Relaxed structures from a DFT study of BF3 adsorbed on θ-TaN(0001), with a full layer of NH in the places of the next N

They can include metastable forms and reference structures, such as a clean host or a free molecule. Learned potentials proposed many of the starting structures, and made any amorphous part.

A slab (BF3H12N48Ta48), relaxed in rev-vdW-DF2 with the first 36 atoms held:
112
Lattice="10.1844 0 0 -5.0922 8.8199 0 0 0 28.0952" pbc="T T F"
Ta 0 0 5.017
Ta 5.092 0 5.017
Ta 2.546 1.47 5.017
Ta 7.638 1.47 5.017
Ta 0 2.94 5.017
Ta 5.092 2.94 5.017
Ta -2.546 4.41 5.017
Ta 2.546 4.41 5.017
Ta 0 5.88 5.017
Ta 5.092 5.88 5.017
Ta -2.546 7.35 5.017
Ta 2.546 7.35 5.017
N 3.394 0 6.462
N 8.487 0 6.462
N 0.849 1.47 6.462
N 5.941 1.47 6.462
N -1.698 2.94 6.462
N 3.395 2.94 6.462
N 0.849 4.41 6.462
N 5.941 4.41 6.462
N -1.698 5.88 6.462
N 3.394 5.88 6.462
N -4.243 7.35 6.462
N 0.849 7.35 6.462
Ta 0 0 7.907
Ta 5.092 0 7.907
Ta 2.546 1.47 7.907
Ta 7.638 1.47 7.907
Ta 0 2.94 7.907
Ta 5.092 2.94 7.907
Ta -2.546 4.41 7.907
Ta 2.546 4.41 7.907
Ta 0 5.88 7.907
Ta 5.092 5.88 7.907
Ta -2.546 7.35 7.907
Ta 2.546 7.35 7.907
N 3.395 0 9.345
N 8.487 -0.001 9.345
N 0.849 1.469 9.345
N 5.942 1.471 9.345
N -1.698 2.94 9.345
N 3.394 2.939 9.345
N 0.849 4.41 9.344
N 5.94 4.41 9.345
N -1.698 5.881 9.345
N 3.394 5.88 9.345
N -4.244 7.349 9.345
N 0.849 7.351 9.345
Ta 5.094 -0.001 10.805
Ta 2.545 1.467 10.806
Ta 7.639 1.471 10.806
Ta -0.002 2.94 10.804
Ta 5.09 2.938 10.806
Ta 2.545 4.407 10.807
Ta 7.636 4.412 10.806
Ta 0.001 5.881 10.806
Ta 5.09 5.879 10.807
Ta -2.548 7.35 10.808
Ta 2.548 7.349 10.806
Ta -5.091 8.816 10.805
N 8.496 0.004 12.219
N 0.843 1.464 12.218
N 5.945 1.471 12.213
N 3.392 2.934 12.214
N -1.701 2.951 12.213
N 0.843 4.411 12.212
N 5.941 4.414 12.217
N -1.7 5.887 12.218
N 3.394 5.877 12.218
N -4.241 7.347 12.22
N 0.852 7.348 12.213
N -1.696 8.811 12.22
Ta 0.003 0.007 13.677
Ta 5.1 0 13.677
Ta 2.545 1.457 13.688
Ta 7.649 1.474 13.682
Ta -0.005 2.934 13.672
Ta 5.088 2.94 13.681
Ta -2.55 4.434 13.693
Ta 2.54 4.401 13.684
Ta -0.012 5.885 13.688
Ta 5.074 5.873 13.684
Ta -2.538 7.355 13.691
Ta 2.557 7.353 13.688
N 3.406 0.009 14.914
N 8.491 0.003 14.93
N 0.85 1.475 14.922
N 5.948 1.476 14.914
N -1.695 2.941 14.904
N 3.395 2.941 14.918
N 0.851 4.408 14.901
N 5.93 4.398 14.911
N 3.379 5.873 14.922
N 0.857 7.357 14.904
N -1.683 5.882 14.967
N 5.953 7.256 15.111
H 5.417 7.965 15.661
H 8.412 0.057 15.948
H 5.94 1.478 15.935
H 0.848 1.553 15.942
H 3.406 2.952 15.939
H -1.652 3.065 15.919
H 0.737 4.439 15.918
H 6.002 4.425 15.931
H 3.371 5.87 15.944
H -3.77 6.737 15.894
H 0.737 7.326 15.92
H -1.63 8.732 15.931
B -1.628 5.864 16.512
F -0.989 4.712 17.032
F -0.979 7.01 17.042
F -2.977 5.867 17.052

A slab (BF3H12N48Ta48), relaxed in vdW-DF2 with the first 36 atoms held:
112
Lattice="10.427 0 0 -5.2135 9.03 0 0 0 28.7644" pbc="T T F"
Ta 0 0 5.137
Ta 5.214 0 5.137
Ta 2.606 1.505 5.137
Ta 7.82 1.505 5.137
Ta 0 3.01 5.137
Ta 5.214 3.01 5.137
Ta -2.606 4.515 5.137
Ta 2.606 4.515 5.137
Ta 0 6.02 5.137
Ta 5.213 6.02 5.137
Ta -2.606 7.525 5.137
Ta 2.606 7.525 5.137
N 3.475 0 6.616
N 8.689 0 6.616
N 0.869 1.505 6.616
N 6.083 1.505 6.616
N -1.738 3.01 6.616
N 3.475 3.01 6.616
N 0.869 4.515 6.616
N 6.083 4.515 6.616
N -1.738 6.02 6.616
N 3.475 6.02 6.616
N -4.345 7.525 6.616
N 0.869 7.525 6.616
Ta 0 0 8.095
Ta 5.214 0 8.095
Ta 2.606 1.505 8.095
Ta 7.82 1.505 8.095
Ta 0 3.01 8.095
Ta 5.214 3.01 8.095
Ta -2.606 4.515 8.095
Ta 2.606 4.515 8.095
Ta 0 6.02 8.095
Ta 5.213 6.02 8.095
Ta -2.606 7.525 8.095
Ta 2.606 7.525 8.095
N 0.869 1.503 9.566
N 6.083 1.505 9.565
N -1.738 3.01 9.566
N 3.475 3.009 9.567
N 0.869 4.514 9.565
N 6.082 4.515 9.566
N -1.739 6.02 9.567
N 3.475 6.019 9.567
N 0.87 7.525 9.566
N 6.082 7.524 9.566
N -1.738 9.029 9.567
N 3.476 9.029 9.566
Ta 2.606 1.501 11.063
Ta 7.821 1.506 11.063
Ta -0.002 3.01 11.061
Ta 5.212 3.008 11.064
Ta 2.606 4.511 11.064
Ta 7.818 4.516 11.065
Ta 0.001 6.02 11.065
Ta 5.213 6.019 11.066
Ta -2.608 7.524 11.068
Ta 2.609 7.523 11.063
Ta -5.212 9.025 11.062
Ta 0.002 9.028 11.063
N 8.697 0.003 12.506
N 0.863 1.499 12.506
N 6.086 1.505 12.504
N -1.742 3.02 12.502
N 3.472 3.002 12.503
N 0.864 4.514 12.501
N 6.082 4.519 12.507
N -1.74 6.025 12.51
N 3.476 6.017 12.51
N -4.342 7.521 12.51
N 0.873 7.522 12.503
N -1.736 9.02 12.511
Ta 0 0.012 13.996
Ta 2.603 1.487 14.015
Ta 7.832 1.507 14.008
Ta -0.006 3.002 13.998
Ta 5.206 3.009 14.008
Ta -2.611 4.545 14.024
Ta 2.604 4.502 14.01
Ta -0.016 6.026 14.018
Ta 5.196 6.015 14.016
Ta -2.598 7.529 14.025
Ta 2.624 7.528 14.014
Ta 0.008 9.026 14.005
N 6.09 1.51 15.248
N -1.737 3.008 15.237
N 0.877 4.512 15.231
N 6.072 4.495 15.246
N 0.882 7.529 15.237
N 3.487 0.009 15.251
N 8.694 0.004 15.264
N 0.869 1.51 15.257
N 3.475 3.007 15.253
N -1.718 6.014 15.312
N 3.457 6.01 15.258
N 6.099 7.413 15.497
H 5.585 8.115 16.052
H -1.698 3.108 16.249
H 0.78 4.537 16.244
H 8.629 0.048 16.278
H 6.082 1.51 16.265
H 0.865 1.578 16.272
H 3.483 3.017 16.27
H 6.138 4.511 16.261
H 3.444 6.008 16.275
H -3.881 6.88 16.259
H 0.782 7.504 16.25
H -1.676 8.961 16.265
B -1.654 5.985 16.875
F -0.976 4.833 17.381
F -3.006 5.947 17.43
F -1.019 7.152 17.403
